Relaxed structures: RbTaSBr4

In RbTaSBr4, every Br atom was replaced by Cl or I. Each began in the structure of RbTaSBr4, and the atoms and the lattice relaxed within its symmetry.

RbTaSBr4 (C2), relaxed in LDA (VASP):
{"group": "C2", "cell": {"a": 11.85, "b": 4.877, "c": 7.175, "beta": 108.96}, "sites": [["Br", "4c", 0.1531, 0.5035, 0.3327], ["Br", "4c", 0.1599, 0.5057, 0.8278], ["Rb", "2a", 0, 0.9987, 0], ["S", "2b", 0, 0.9788, 0.5], ["Ta", "2b", 0, 0.4261, 0.5]]}

RbTaSBr4 (C2), relaxed in vdW-DF3-opt2 (Quantum ESPRESSO):
{"group": "C2", "cell": {"a": 12.076, "b": 5.064, "c": 7.341, "beta": 109.4}, "sites": [["Br", "4c", 0.15, 0.5033, 0.334], ["Br", "4c", 0.1597, 0.5049, 0.8237], ["Rb", "2a", 0, 0.998, 0], ["S", "2b", 0, 0.9884, 0.5], ["Ta", "2b", 0, 0.4192, 0.5]]}

RbTaSBr4 (C2), relaxed in r2SCAN+D3(BJ)+SOC (our DFT code):
{"group": "C2", "cell": {"a": 12.057, "b": 5.221, "c": 7.329, "beta": 110.09}, "sites": [["Br", "4c", 0.147, 0.5027, 0.3331], ["Br", "4c", 0.1613, 0.5044, 0.8221], ["Rb", "2a", 0, 0.9962, 0], ["S", "2b", 0, 0.9989, 0.5], ["Ta", "2b", 0, 0.4126, 0.5]]}

RbTaSBr4 (C2), relaxed in HSE06+D3 (VASP) (doubtful: it relaxed to a cell whose proportions differ from the given one's by over 8%):
{"group": "C2", "cell": {"a": 12.306, "b": 5.718, "c": 7.349, "beta": 114.14}, "sites": [["Br", "4c", 0.1355, 0.4959, 0.3306], ["Br", "4c", 0.1695, 0.5074, 0.8238], ["Rb", "2a", 0, 0.9886, 0], ["S", "2b", 0, 0.0259, 0.5], ["Ta", "2b", 0, 0.4007, 0.5]]}

RbTaSBr4 (C2), relaxed in optB88-vdW (SIESTA):
{"group": "C2", "cell": {"a": 11.88, "b": 5.316, "c": 7.29, "beta": 110.4}, "sites": [["Br", "4c", 0.1514, 0.5021, 0.3356], ["Br", "4c", 0.1637, 0.5056, 0.8286], ["Rb", "2a", 0, 0.9956, 0], ["S", "2b", 0, 0.0009, 0.5], ["Ta", "2b", 0, 0.41, 0.5]]}

RbTaSCl4 (C2), relaxed in rVV10 (our DFT code):
{"group": "C2", "cell": {"a": 11.265, "b": 5.334, "c": 6.954, "beta": 113.24}, "sites": [["Cl", "4c", 0.1436, 0.4999, 0.3307], ["Cl", "4c", 0.1722, 0.5094, 0.8285], ["Rb", "2a", 0, 0.9838, 0], ["S", "2b", 0, 0.0046, 0.5], ["Ta", "2b", 0, 0.415, 0.5]]}

RbTaSCl4 (C2), relaxed in LDA (VASP):
{"group": "C2", "cell": {"a": 10.958, "b": 4.956, "c": 6.813, "beta": 111.09}, "sites": [["Cl", "4c", 0.1502, 0.5024, 0.3323], ["Cl", "4c", 0.1672, 0.5068, 0.8282], ["Rb", "2a", 0, 0.9915, 0], ["S", "2b", 0, 0.9861, 0.5], ["Ta", "2b", 0, 0.4259, 0.5]]}

RbTaSCl4 (C2), relaxed in vdW-DF3-opt2 (Quantum ESPRESSO):
{"group": "C2", "cell": {"a": 11.204, "b": 5.179, "c": 6.952, "beta": 111.96}, "sites": [["Cl", "4c", 0.146, 0.5014, 0.3334], ["Cl", "4c", 0.1678, 0.5067, 0.8248], ["Rb", "2a", 0, 0.9894, 0], ["S", "2b", 0, 0.9975, 0.5], ["Ta", "2b", 0, 0.4187, 0.5]]}

RbTaSCl4 (C2), relaxed in r2SCAN+D3(BJ)+SOC (our DFT code):
{"group": "C2", "cell": {"a": 11.303, "b": 5.283, "c": 6.971, "beta": 112.68}, "sites": [["Cl", "4c", 0.1418, 0.5007, 0.3329], ["Cl", "4c", 0.1685, 0.5069, 0.8223], ["Rb", "2a", 0, 0.987, 0], ["S", "2b", 0, 0.0051, 0.5], ["Ta", "2b", 0, 0.4146, 0.5]]}

RbTaSCl4 (C2), relaxed in HSE06+D3 (VASP):
{"group": "C2", "cell": {"a": 11.761, "b": 5.71, "c": 7.028, "beta": 117.46}, "sites": [["Cl", "4c", 0.1289, 0.4939, 0.3334], ["Cl", "4c", 0.1752, 0.5114, 0.8272], ["Rb", "2a", 0, 0.9762, 0], ["S", "2b", 0, 0.0293, 0.5], ["Ta", "2b", 0, 0.4058, 0.5]]}

RbTaSI4 (C2), relaxed in rVV10 (our DFT code):
{"group": "C2", "cell": {"a": 13.779, "b": 4.903, "c": 8.062, "beta": 107.66}, "sites": [["I", "4c", 0.149, 0.5037, 0.3319], ["I", "4c", 0.1532, 0.5043, 0.8213], ["Rb", "2a", 0, 0.0024, 0], ["S", "2b", 0, 0.9772, 0.5], ["Ta", "2b", 0, 0.4263, 0.5]]}

RbTaSI4 (C2), relaxed in LDA (VASP):
{"group": "C2", "cell": {"a": 13.424, "b": 4.749, "c": 7.816, "beta": 107.46}, "sites": [["I", "4c", 0.1507, 0.5036, 0.3321], ["I", "4c", 0.1535, 0.5055, 0.823], ["Rb", "2a", 0, 0.0034, 0], ["S", "2b", 0, 0.97, 0.5], ["Ta", "2b", 0, 0.4304, 0.5]]}

RbTaSI4 (C2), relaxed in vdW-DF3-opt2 (Quantum ESPRESSO):
{"group": "C2", "cell": {"a": 13.805, "b": 4.836, "c": 8.028, "beta": 107.46}, "sites": [["I", "4c", 0.1476, 0.5038, 0.3331], ["I", "4c", 0.1511, 0.5042, 0.8183], ["Rb", "2a", 0, 0.0029, 0], ["S", "2b", 0, 0.9747, 0.5], ["Ta", "2b", 0, 0.4283, 0.5]]}

RbTaSI4 (C2), relaxed in r2SCAN+D3(BJ)+SOC (our DFT code):
{"group": "C2", "cell": {"a": 13.95, "b": 4.87, "c": 8.07, "beta": 107.53}, "sites": [["I", "4c", 0.145, 0.5038, 0.333], ["I", "4c", 0.1497, 0.5032, 0.8158], ["Rb", "2a", 0, 0.0026, 0], ["S", "2b", 0, 0.9793, 0.5], ["Ta", "2b", 0, 0.4259, 0.5]]}

RbTaSI4 (C2), relaxed in HSE06+D3 (VASP):
{"group": "C2", "cell": {"a": 14.304, "b": 4.912, "c": 8.171, "beta": 107.77}, "sites": [["I", "4c", 0.1401, 0.5044, 0.336], ["I", "4c", 0.1456, 0.5038, 0.8102], ["Rb", "2a", 0, 0.0038, 0], ["S", "2b", 0, 0.9815, 0.5], ["Ta", "2b", 0, 0.4201, 0.5]]}

RbTaSI4 (C2), relaxed in optB88-vdW (SIESTA):
{"group": "C2", "cell": {"a": 13.802, "b": 4.886, "c": 8.055, "beta": 107.52}, "sites": [["I", "4c", 0.1489, 0.5034, 0.334], ["I", "4c", 0.1519, 0.5043, 0.8205], ["Rb", "2a", 0, 0.003, 0], ["S", "2b", 0, 0.9777, 0.5], ["Ta", "2b", 0, 0.4259, 0.5]]}

RbTaSI4 (C2), held on the lattice of RbTaSBr4, relaxed in r2SCAN+D3(BJ) (our DFT code):
{"group": "C2", "cell": {"a": 12.06, "b": 5.217, "c": 7.334, "beta": 110.07}, "sites": [["I", "4c", 0.16, 0.5039, 0.3282], ["I", "4c", 0.1695, 0.5126, 0.8405], ["Rb", "2a", 0, 0.003, 0], ["S", "2b", 0, 0.986, 0.5], ["Ta", "2b", 0, 0.4, 0.5]]}

RbTaSI4 (C2), held on the lattice of RbTaSBr4, relaxed in rVV10 (our DFT code):
{"group": "C2", "cell": {"a": 11.989, "b": 5.25, "c": 7.332, "beta": 110.25}, "sites": [["I", "4c", 0.1628, 0.5044, 0.3278], ["I", "4c", 0.1715, 0.5155, 0.8441], ["Rb", "2a", 0, 0.0033, 0], ["S", "2b", 0, 0.9811, 0.5], ["Ta", "2b", 0, 0.3977, 0.5]]}

RbTaSI4 (C2), held on the lattice of RbTaSBr4, relaxed in LDA (VASP):
{"group": "C2", "cell": {"a": 11.85, "b": 4.876, "c": 7.175, "beta": 108.96}, "sites": [["I", "4c", 0.1665, 0.5042, 0.3305], ["I", "4c", 0.1671, 0.5152, 0.8452], ["Rb", "2a", 0, 0.0064, 0], ["S", "2b", 0, 0.9643, 0.5], ["Ta", "2b", 0, 0.4123, 0.5]]}

RbTaSI4 (C2), held on the lattice of RbTaSBr4, relaxed in vdW-DF3-opt2 (Quantum ESPRESSO):
{"group": "C2", "cell": {"a": 12.077, "b": 5.063, "c": 7.341, "beta": 109.39}, "sites": [["I", "4c", 0.1631, 0.5044, 0.33], ["I", "4c", 0.1672, 0.5133, 0.8421], ["Rb", "2a", 0, 0.0049, 0], ["S", "2b", 0, 0.975, 0.5], ["Ta", "2b", 0, 0.4065, 0.5]]}

RbTaSI4 (C2), held on the lattice of RbTaSBr4, relaxed in r2SCAN+D3(BJ)+SOC (our DFT code):
{"group": "C2", "cell": {"a": 12.055, "b": 5.221, "c": 7.329, "beta": 110.08}, "sites": [["I", "4c", 0.1602, 0.5039, 0.3282], ["I", "4c", 0.1696, 0.5126, 0.8406], ["Rb", "2a", 0, 0.0031, 0], ["S", "2b", 0, 0.986, 0.5], ["Ta", "2b", 0, 0.3998, 0.5]]}

RbTaSI4 (C2), held on the lattice of RbTaSBr4, relaxed in HSE06+D3 (VASP) (doubtful: it relaxed to a cell whose proportions differ from the given one's by over 8%):
{"group": "C2", "cell": {"a": 12.304, "b": 5.718, "c": 7.349, "beta": 114.12}, "sites": [["I", "4c", 0.1478, 0.4934, 0.3206], ["I", "4c", 0.1798, 0.5204, 0.8413], ["Rb", "2a", 0, 0.9908, 0], ["S", "2b", 0, 0.0144, 0.5], ["Ta", "2b", 0, 0.389, 0.5]]}
